Relaxed crystal structures

Li2AgVS4 (P-42m), relaxed in r2SCAN:
{"group": "P-42m", "cell": {"a": 6, "c": 5.792}, "sites": [["Li", "2e", 0.5, 0, 0], ["Ag", "1b", 0.5, 0.5, 0.5], ["V", "1d", 0.5, 0.5, 0], ["S", "4n", 0.2842, 0.2842, 0.2019]]}

LiInS2 (I-42d), relaxed in PBE:
{"group": "I-42d", "cell": {"a": 5.748, "c": 11.319}, "sites": [["Li", "4a", 0, 0, 0], ["In", "4b", 0, 0, 0.5], ["S", "8d", 0.2439, 0.25, 0.125]]}

LiIn2SbTe2 (I-4m2), relaxed in r2SCAN:
{"group": "I-4m2", "cell": {"a": 4.566, "c": 19.515}, "sites": [["Li", "2a", 0, 0, 0], ["In", "4e", 0, 0, 0.3346], ["Sb", "2d", 0, 0.5, 0.75], ["Te", "4f", 0, 0.5, 0.0794]]}

NaLiGa2Te4 (I-4), relaxed in r2SCAN:
{"group": "I-4", "cell": {"a": 6.76, "c": 11.332}, "sites": [["Li", "2a", 0, 0, 0], ["Na", "2c", 0, 0.5, 0.25], ["Ga", "2b", 0, 0, 0.5], ["Ga", "2d", 0, 0.5, 0.75], ["Te", "8g", 0.2884, 0.2389, 0.1185]]}

Li2InGaTe4 (I-4), relaxed in r2SCAN:
{"group": "I-4", "cell": {"a": 6.435, "c": 12.257}, "sites": [["Li", "2a", 0, 0, 0], ["Li", "2c", 0, 0.5, 0.25], ["Ga", "2b", 0, 0, 0.5], ["In", "2d", 0, 0.5, 0.75], ["Te", "8g", 0.2563, 0.2639, 0.1199]]}

LiZn2InTe4 (I-42m), relaxed in r2SCAN:
{"group": "I-42m", "cell": {"a": 6.247, "c": 12.572}, "sites": [["Li", "2a", 0, 0, 0], ["In", "2b", 0, 0, 0.5], ["Zn", "4d", 0, 0.5, 0.25], ["Te", "8i", 0.2437, 0.2437, 0.1316]]}

LiAlTe2 (I-42d), relaxed in LDA:
{"group": "I-42d", "cell": {"a": 6.239, "c": 11.669}, "sites": [["Li", "4a", 0, 0, 0], ["Al", "4b", 0, 0, 0.5], ["Te", "8d", 0.2619, 0.25, 0.125]]}

LiZn2AlTe4 (I-42m), relaxed in LDA:
{"group": "I-42m", "cell": {"a": 6.073, "c": 11.926}, "sites": [["Li", "2a", 0, 0, 0], ["Al", "2b", 0, 0, 0.5], ["Zn", "4d", 0, 0.5, 0.25], ["Te", "8i", 0.2526, 0.2526, 0.1261]]}

LiZn2AlTe4 (I-42m), relaxed in r2SCAN:
{"group": "I-42m", "cell": {"a": 6.208, "c": 12.114}, "sites": [["Li", "2a", 0, 0, 0], ["Al", "2b", 0, 0, 0.5], ["Zn", "4d", 0, 0.5, 0.25], ["Te", "8i", 0.2561, 0.2561, 0.1258]]}
